Relaxed point defects in CaHfO3 (Pnma)

Each is one defect in a periodic cell, named by the atoms that it adds and removes. Nearby atoms may have rearranged, and its site needn't be the most stable one. Unless it was free, the lattice is the bulk crystal's, which may come from another functional.

One O vacancy (Ca16Hf16O47, charge +2), loosely relaxed in r2SCAN:
79
Lattice="0 0 11.11 -5.7343 -7.9688 5.555 5.7343 -7.9688 5.555" pbc="T T T"
Hf -2.854 -3.979 2.809
Ca -0.299 -1.972 2.874
O 1.19 -3.526 3.906
O -1.686 -3.536 4.444
O -0.198 -5.976 4.991
Hf 0.004 -3.984 5.547
Hf 5.729 -7.962 5.566
Ca -2.588 -5.977 5.626
Ca 3.129 -5.977 5.665
O 0.226 -1.983 6.094
O 1.666 -7.538 6.697
O 1.669 -4.413 6.695
O -4.07 -7.449 6.775
O -1.234 -7.48 7.21
O 4.523 -7.538 7.186
O -1.234 -4.471 7.207
O -2.638 -10.017 7.672
O 3.061 -9.959 7.806
Hf -2.854 -8.2 8.233
Ca 0.293 -5.975 8.245
Hf 2.853 -7.96 8.33
Hf 2.854 -3.995 8.33
Ca -0.192 -10.039 8.396
Ca -0.194 -1.918 8.396
O 2.663 -5.977 8.893
O -4.512 -8.261 9.436
O 1.207 -11.534 9.508
O 1.175 -8.418 9.468
O 1.176 -3.537 9.469
O -1.732 -8.332 9.94
O -1.731 -3.624 9.941
O -1.67 -11.495 9.962
O 4.069 -8.37 9.963
O -0.246 -5.977 10.537
O -0.219 -13.947 10.558
Ca 2.572 -9.885 10.935
Hf -0.005 -11.962 11.121
Ca -3.12 -9.955 11.081
Hf -5.722 -7.951 11.121
Hf -0.005 -7.967 11.106
Hf -0.004 -3.988 11.105
Ca 3.152 -5.978 11.175
Ca -2.541 -5.977 11.379
O 0.195 -9.964 11.682
O 0.194 -1.992 11.682
O 1.68 -7.526 12.237
O 1.68 -4.427 12.238
O 1.664 -12.477 12.332
O -4.044 -7.547 12.269
O -1.212 -12.387 12.74
O -1.196 -7.529 12.748
O -1.196 -4.427 12.747
O 4.568 -7.532 12.77
O 3.095 -9.906 13.228
O -2.673 -9.963 13.362
Ca 0.149 -13.946 13.804
Hf 2.881 -11.725 13.789
Ca 0.257 -5.978 13.809
Hf -2.855 -7.975 13.92
Hf 2.868 -7.917 13.899
Hf 2.868 -4.037 13.899
Ca -0.3 -9.98 13.984
O -3.045 -5.977 14.428
O 2.648 -5.977 14.479
O 1.224 -11.657 14.994
O 1.186 -8.423 15.015
O -4.53 -8.39 15.061
O -1.666 -11.552 15.518
O 4.064 -8.429 15.517
O -1.688 -8.416 15.555
O -0.193 -13.945 16.112
Ca -3.162 -10.037 16.49
Ca 2.613 -9.968 16.636
Hf 0.011 -11.971 16.675
Hf 0.002 -7.969 16.657
O 0.226 -9.97 17.204
O 1.691 -12.373 17.824
O -1.167 -12.39 18.325
Ca 0.295 -13.945 19.38

One O vacancy (Ca16Hf16O47, charge +1, atomic moments summing to 0.4 μB), loosely relaxed in r2SCAN:
79
Lattice="0 0 11.11 -5.7343 -7.9688 5.555 5.7343 -7.9688 5.555" pbc="T T T"
Hf -2.86 -3.988 2.793
Ca -0.297 -1.978 2.868
O 1.182 -3.537 3.901
O -1.685 -3.538 4.43
O -0.198 -5.977 4.987
Hf 0.001 -3.984 5.547
Hf 5.73 -7.967 5.563
Ca -2.582 -5.978 5.644
Ca 3.14 -5.977 5.653
O 0.219 -1.987 6.101
O -4.06 -7.491 6.728
O 1.68 -7.541 6.685
O 1.681 -4.412 6.685
O -1.201 -7.513 7.199
O 4.542 -7.535 7.199
O -1.202 -4.439 7.198
O -2.65 -9.969 7.731
O 3.063 -9.961 7.791
Hf -2.861 -8.082 8.284
Hf 2.859 -7.962 8.332
Ca 0.267 -5.976 8.253
Hf 2.859 -3.991 8.332
Ca -0.233 -10.009 8.4
Ca -0.233 -1.948 8.4
O 2.648 -5.977 8.895
O -4.542 -8.331 9.444
O 1.19 -11.531 9.485
O 1.176 -8.419 9.466
O 1.177 -3.535 9.467
O -1.682 -11.506 9.975
O -1.709 -8.367 9.968
O 4.051 -8.381 9.979
O -1.709 -3.59 9.968
O -0.219 -13.946 10.553
O -0.21 -5.978 10.551
Ca 2.578 -9.922 10.98
Hf -0.004 -11.957 11.119
Ca -3.134 -9.958 11.063
Hf 0 -7.971 11.11
Hf 0 -3.984 11.11
Ca 3.147 -5.977 11.177
Ca -2.561 -5.977 11.259
O 0.202 -9.963 11.682
O 0.2 -1.992 11.682
O -4.041 -7.538 12.249
O 1.693 -7.538 12.237
O 1.693 -4.416 12.237
O 1.673 -12.435 12.284
O -1.189 -4.426 12.749
O -1.194 -12.39 12.754
O -1.187 -7.529 12.751
O 4.567 -7.542 12.774
O -2.671 -9.961 13.346
O 3.086 -9.953 13.286
Ca 0.232 -13.946 13.807
Hf 2.873 -11.84 13.839
Ca 0.265 -5.978 13.804
Hf -2.861 -7.966 13.902
Hf 2.868 -7.947 13.896
Hf 2.868 -4.007 13.896
Ca -0.298 -9.975 13.978
O -3.06 -5.977 14.451
O 2.657 -5.977 14.46
O 1.194 -11.588 15.001
O -4.546 -8.392 15.038
O 1.18 -8.415 15.009
O -1.683 -11.54 15.533
O -1.686 -8.415 15.54
O 4.052 -8.418 15.53
O -0.208 -13.945 16.108
Ca -3.157 -10 16.535
Ca 2.601 -9.965 16.618
Hf 0.006 -15.926 16.672
Hf 0.005 -11.965 16.672
Hf 0.001 -7.97 16.657
O 0.219 -9.966 17.212
O 1.693 -12.382 17.804
O -1.167 -12.38 18.328
Ca 0.293 -13.945 19.375

One O vacancy (Ca16Hf16O47), loosely relaxed in r2SCAN:
79
Lattice="0 0 11.11 -5.7343 -7.9688 5.555 5.7343 -7.9688 5.555" pbc="T T T"
Hf -2.867 -3.986 2.786
Ca -0.288 -1.993 2.846
O 1.166 -3.561 3.891
O -1.706 -3.565 4.452
O -0.209 -5.976 5.001
Hf -5.731 -7.967 5.554
Ca -2.585 -5.971 5.631
Ca 3.15 -5.977 5.624
Hf 0.001 -3.983 5.557
O 0.212 -1.992 6.114
O -4.028 -7.548 6.663
O 1.702 -7.548 6.672
O 1.701 -4.408 6.67
O -1.159 -7.557 7.215
O 4.563 -7.556 7.211
O -1.167 -4.416 7.219
O -2.652 -9.963 7.761
O 3.072 -9.961 7.798
Hf -2.867 -7.974 8.326
Hf 2.868 -7.966 8.337
Ca 0.282 -5.985 8.259
Ca -0.275 -9.959 8.4
Ca -0.281 -1.987 8.407
O -3.063 -5.975 8.867
O 2.659 -5.975 8.895
O -4.569 -8.393 9.444
O 1.158 -8.383 9.444
O 1.169 -11.525 9.458
O 1.175 -3.554 9.453
O -1.696 -11.525 9.98
O -1.707 -8.396 9.989
O 4.03 -8.39 9.998
O -1.701 -3.559 9.989
O -0.215 -5.974 10.55
O -0.201 -13.943 10.554
Ca -3.144 -9.965 11.04
Ca 2.572 -9.963 11.043
Hf -0.006 -11.948 11.113
Hf -5.733 -7.968 11.109
Hf -0.01 -7.966 11.107
Hf 0 -3.985 11.107
Ca 3.151 -5.993 11.184
Ca -2.611 -5.949 11.164
O 0.193 -9.956 11.665
O 0.206 -1.992 11.663
O 1.693 -12.358 12.244
O -4.033 -7.54 12.225
O 1.698 -7.548 12.222
O 1.703 -4.413 12.22
O -1.19 -12.397 12.744
O 4.566 -7.552 12.767
O -1.166 -7.537 12.772
O -1.168 -4.4 12.77
O -2.656 -9.959 13.332
O 3.062 -9.967 13.339
Ca 0.277 -13.945 13.817
Ca 0.281 -5.974 13.817
Hf -2.863 -11.954 13.883
Hf 2.865 -11.953 13.896
Hf -2.865 -7.963 13.884
Hf 2.863 -7.969 13.888
Hf 2.865 -3.982 13.881
Ca -0.278 -9.954 13.966
O 2.662 -5.974 14.436
O -3.076 -5.977 14.453
O -4.569 -8.39 14.999
O 1.159 -8.369 14.995
O -1.668 -11.517 15.53
O -1.699 -8.388 15.547
O 4.039 -8.382 15.541
O -0.207 -13.945 16.114
Ca -3.149 -9.956 16.579
Ca 2.612 -9.938 16.614
Hf 0.012 -11.955 16.662
Hf 0.003 -7.966 16.66
O 0.223 -9.969 17.191
O 1.686 -12.378 17.804
O -1.16 -12.384 18.321
Ca 0.279 -13.952 19.374

One O vacancy (Ca16Hf16O47, charge -2, atomic moments summing to 1.2 μB), relaxed in r2SCAN:
79
Lattice="0 0 11.11 -5.7343 -7.9688 5.555 5.7343 -7.9688 5.555" pbc="T T T"
Hf -2.868 -4.018 2.809
Ca -0.295 -2.016 2.866
O 1.175 -3.559 3.898
O -1.7 -3.553 4.463
O -0.224 -5.968 5.02
Ca 3.157 -5.975 5.615
Hf -0.014 -3.981 5.593
Ca -2.569 -5.901 5.761
O 0.231 -1.985 6.126
O -4.033 -7.554 6.659
O 1.719 -7.555 6.663
O 1.696 -4.428 6.679
O -1.142 -7.572 7.219
O 4.54 -7.587 7.185
O -1.154 -4.348 7.228
O -2.638 -9.961 7.745
O 3.055 -9.977 7.839
Ca -0.248 -10.028 8.314
Hf -2.854 -7.981 8.33
Ca 0.227 -5.935 8.263
Hf 2.853 -7.964 8.356
Ca -0.362 -2.102 8.396
O -2.991 -6.008 8.797
O 2.652 -5.984 8.918
O -4.562 -8.414 9.444
O 1.135 -8.404 9.433
O 1.174 -11.52 9.483
O 1.191 -3.572 9.474
O -1.695 -11.526 9.981
O -1.721 -8.402 10.005
O 4.038 -8.42 9.994
O -1.664 -3.517 10.004
O -0.198 -13.953 10.529
O -0.25 -5.97 10.552
Ca -3.156 -9.986 11.022
Hf -0.001 -11.956 11.128
Ca 2.572 -9.992 11.062
Hf -5.73 -7.969 11.11
Hf -0.018 -7.96 11.106
Ca -2.658 -5.921 11.117
Hf -0.012 -3.984 11.118
Ca 3.238 -5.899 11.209
O 0.183 -9.952 11.667
O 0.2 -1.992 11.682
O -4.034 -7.52 12.235
O 1.709 -7.519 12.184
O 1.702 -4.399 12.22
O 1.655 -12.368 12.257
O -1.236 -12.452 12.701
O -1.156 -7.551 12.795
O 4.561 -7.527 12.75
O -1.153 -4.401 12.808
O -2.673 -9.964 13.312
O 3.024 -9.939 13.333
Ca 0.281 -13.988 13.783
Ca 0.303 -5.977 13.848
Hf -2.852 -11.959 13.886
Hf -2.88 -7.96 13.899
Hf 2.859 -7.966 13.857
Ca -0.311 -9.892 13.963
Hf 2.619 -11.892 14.097
O 2.679 -5.964 14.427
O -3.07 -5.997 14.531
O -4.57 -8.461 14.993
O 1.131 -8.262 14.953
O -1.631 -11.519 15.473
O -1.699 -8.427 15.548
O 4.044 -8.366 15.514
O -0.205 -13.987 16.087
Hf 0.22 -11.953 16.442
Ca -3.125 -10.012 16.573
Hf -5.716 -7.973 16.635
Ca 2.658 -9.859 16.663
Hf 0.002 -7.976 16.657
O 0.284 -9.951 17.156
O 1.669 -12.44 17.899
O -1.175 -12.352 18.297
Ca 0.259 -13.878 19.311
Hf -2.833 -11.952 19.415

One O vacancy (Ca16Hf16O47, charge -4), loosely relaxed in r2SCAN:
79
Lattice="0 0 11.11 -5.7343 -7.9688 5.555 5.7343 -7.9688 5.555" pbc="T T T"
Hf -2.876 -4.042 2.821
Ca -0.314 -2.025 2.873
O 1.174 -3.549 3.889
O -1.701 -3.55 4.483
O -0.236 -5.957 5.016
Ca 3.168 -5.976 5.602
Hf -0.005 -3.981 5.593
Ca -2.542 -5.879 5.836
O 0.247 -1.985 6.125
O -4.026 -7.576 6.642
O 1.725 -7.54 6.663
O 1.715 -4.431 6.657
O -1.119 -7.586 7.232
O 4.534 -7.606 7.186
O -1.08 -4.35 7.233
O -2.615 -9.966 7.739
O 3.034 -9.986 7.881
Ca -0.227 -10.071 8.261
Hf -2.844 -7.978 8.329
Ca 0.227 -5.931 8.279
Hf 2.848 -7.962 8.361
Ca -0.395 -2.165 8.377
O -2.959 -6.024 8.72
O 2.641 -5.99 8.936
O -4.563 -8.435 9.442
O 1.112 -8.396 9.424
O 1.166 -11.522 9.496
O 1.209 -3.573 9.488
O -1.709 -11.53 10.001
O -1.744 -8.389 10.027
O 4.033 -8.435 9.995
O -1.638 -3.51 10.011
O -0.207 -13.962 10.524
O -0.258 -5.963 10.562
Ca -3.169 -9.984 11.019
Ca -2.718 -5.862 11.04
Ca 2.559 -10.004 11.054
Hf -0.036 -7.955 11.114
Hf -0.025 -3.977 11.122
Hf 0.003 -11.955 11.157
Ca 3.278 -5.863 11.233
O 0.171 -9.944 11.663
O 0.202 -1.989 11.696
O 1.661 -12.381 12.218
O -4.033 -7.513 12.238
O 1.708 -7.511 12.169
O 1.717 -4.383 12.215
O -1.264 -12.488 12.68
O -1.144 -7.563 12.823
O 4.554 -7.517 12.752
O -1.124 -4.375 12.855
O -2.689 -9.963 13.302
O 3.066 -9.922 13.27
Ca 0.314 -13.974 13.793
Hf -2.844 -11.964 13.886
Hf -2.882 -7.96 13.904
Hf 2.844 -7.997 13.854
Ca 0.316 -5.983 13.858
Ca -0.322 -9.892 13.99
Hf 2.507 -11.858 14.183
O 2.679 -5.963 14.421
O -3.072 -6.009 14.571
O 1.097 -8.183 14.926
O -4.578 -8.482 14.987
O -1.612 -11.503 15.427
O 4.037 -8.362 15.512
O -1.715 -8.434 15.565
O -0.218 -14.011 16.085
Hf 0.327 -11.947 16.331
Ca -3.116 -10.04 16.574
Hf -5.711 -7.976 16.627
Hf -0.001 -15.926 16.666
Ca 2.667 -9.862 16.687
Hf 0.004 -7.977 16.656
O 0.319 -9.924 17.133
O 1.667 -12.454 17.945
O -1.186 -12.355 18.34
Ca 0.251 -13.863 19.302
Hf -2.827 -11.953 19.424

One O vacancy (Ca16Hf16O47, charge -3, atomic moments summing to 0.6 μB), loosely relaxed in r2SCAN:
79
Lattice="0 0 11.11 -5.7343 -7.9688 5.555 5.7343 -7.9688 5.555" pbc="T T T"
Hf -2.871 -4.032 2.812
Ca -0.302 -2.026 2.868
O 1.177 -3.554 3.892
O -1.696 -3.552 4.469
O -0.22 -5.966 5.013
Ca 3.162 -5.971 5.611
Hf -0.008 -3.982 5.592
Ca -2.549 -5.894 5.786
O 0.237 -1.985 6.125
O -4.03 -7.561 6.651
O 1.722 -7.552 6.659
O 1.702 -4.432 6.67
O -1.138 -7.565 7.22
O 4.535 -7.594 7.175
O -1.118 -4.348 7.225
O -2.628 -9.956 7.744
O 3.054 -9.983 7.859
Ca -0.239 -10.049 8.287
Hf -2.853 -7.973 8.33
Ca 0.231 -5.927 8.266
Hf 2.854 -7.964 8.354
Ca -0.387 -2.14 8.389
O -3.006 -6.005 8.79
O 2.655 -5.985 8.92
O -4.556 -8.435 9.441
O 1.128 -8.401 9.423
O 1.169 -11.519 9.475
O 1.21 -3.566 9.481
O -1.698 -11.523 9.984
O -1.727 -8.389 10.012
O 4.042 -8.423 9.991
O -1.633 -3.516 10.001
O -0.205 -13.958 10.521
O -0.248 -5.966 10.552
Ca -3.158 -9.984 11.015
Hf 0.009 -11.956 11.135
Ca 2.575 -10.003 11.063
Hf -5.722 -7.963 11.104
Hf -0.016 -7.957 11.105
Ca -2.661 -5.891 11.103
Hf -0.014 -3.977 11.115
Ca 3.276 -5.865 11.209
O 0.189 -9.947 11.658
O 0.204 -1.989 11.689
O 1.666 -12.385 12.211
O -4.024 -7.519 12.23
O 1.718 -7.508 12.169
O 1.713 -4.392 12.217
O -1.254 -12.456 12.678
O 4.56 -7.526 12.744
O -1.147 -7.552 12.8
O -1.138 -4.395 12.827
O -2.675 -9.961 13.3
O 3.003 -9.938 13.328
Ca 0.283 -13.97 13.763
Ca 0.311 -5.977 13.848
Hf -2.847 -11.957 13.884
Hf -2.875 -7.963 13.898
Hf 2.856 -7.968 13.851
Ca -0.31 -9.921 13.963
Hf 2.551 -11.872 14.147
O 2.68 -5.963 14.427
O -3.067 -6.005 14.548
O 1.117 -8.233 14.934
O -4.569 -8.473 14.987
O -1.62 -11.507 15.446
O 4.048 -8.371 15.5
O -1.705 -8.428 15.554
O -0.184 -13.995 16.079
Hf 0.285 -11.946 16.373
Ca -3.117 -10.023 16.572
Hf -5.712 -7.974 16.623
Ca 2.675 -9.87 16.677
Hf 0.006 -7.98 16.65
O 0.297 -9.942 17.142
O 1.675 -12.463 17.922
O -1.181 -12.352 18.315
Ca 0.26 -13.867 19.301
Hf -2.827 -11.95 19.415

One O vacancy (Ca16Hf16O47, charge -1, atomic moments summing to 0.6 μB), relaxed in r2SCAN:
79
Lattice="0 0 11.11 -5.7343 -7.9688 5.555 5.7343 -7.9688 5.555" pbc="T T T"
Ca -0.291 -2.001 2.862
O 1.171 -3.562 3.9
O -1.704 -3.563 4.45
O -0.216 -5.969 5.011
Ca 3.153 -5.972 5.621
Hf -0.013 -3.982 5.579
Ca -2.575 -5.936 5.681
O 0.216 -1.991 6.124
O 1.71 -7.556 6.665
O -4.036 -7.535 6.67
O 1.688 -4.422 6.683
O 4.546 -7.57 7.193
O -1.164 -7.536 7.223
O -1.179 -4.374 7.229
O 3.069 -9.974 7.824
O -2.653 -9.947 7.764
Hf -2.866 -7.965 8.333
Hf 2.86 -7.964 8.345
Ca 0.258 -5.942 8.267
Ca -0.27 -9.994 8.353
Ca -0.324 -2.054 8.409
O -3.074 -5.968 8.893
O 2.66 -5.981 8.907
O 1.16 -11.53 9.443
O -4.565 -8.404 9.446
O 1.148 -8.403 9.437
O 1.19 -3.564 9.465
O -1.698 -11.52 9.98
O -1.716 -8.382 10.003
O 4.039 -8.405 9.993
O -1.658 -3.536 9.984
O -0.206 -13.952 10.529
O -0.222 -5.974 10.554
Ca -3.152 -9.971 11.03
Ca 2.575 -9.98 11.042
Hf 0.002 -11.959 11.11
Hf -5.728 -7.97 11.111
Hf -0.003 -7.966 11.107
Hf -0.005 -3.982 11.115
Ca -2.592 -5.975 11.178
Ca 3.205 -5.934 11.2
O 0.196 -9.959 11.66
O 0.203 -1.99 11.681
O 1.687 -12.367 12.211
O -4.029 -7.544 12.233
O 1.711 -7.529 12.198
O 1.707 -4.397 12.221
O -1.215 -12.42 12.714
O -1.16 -7.548 12.781
O 4.563 -7.541 12.761
O -1.163 -4.418 12.786
O -2.661 -9.965 13.317
O 3.012 -9.957 13.337
Ca 0.266 -13.961 13.797
Ca 0.294 -5.984 13.835
Hf -2.856 -11.955 13.884
Hf -2.87 -7.972 13.898
Hf 2.862 -7.963 13.873
Hf -2.869 -4.005 13.899
Hf 2.751 -11.92 13.98
Ca -0.288 -9.939 13.958
O 2.675 -5.966 14.429
O -3.074 -5.994 14.486
O -4.564 -8.44 15.004
O 1.136 -8.312 14.967
O -1.655 -11.511 15.503
O 4.042 -8.379 15.522
O -1.701 -8.41 15.553
O -0.189 -13.967 16.112
Hf 0.099 -11.95 16.562
Ca -3.141 -9.989 16.58
Ca 2.642 -9.904 16.648
Hf -5.725 -7.968 16.65
Hf -0.001 -7.968 16.662
O 0.244 -9.955 17.171
O 1.694 -12.435 17.828
O -1.164 -12.348 18.301
Ca 0.275 -13.907 19.331
Hf -2.851 -11.946 19.426
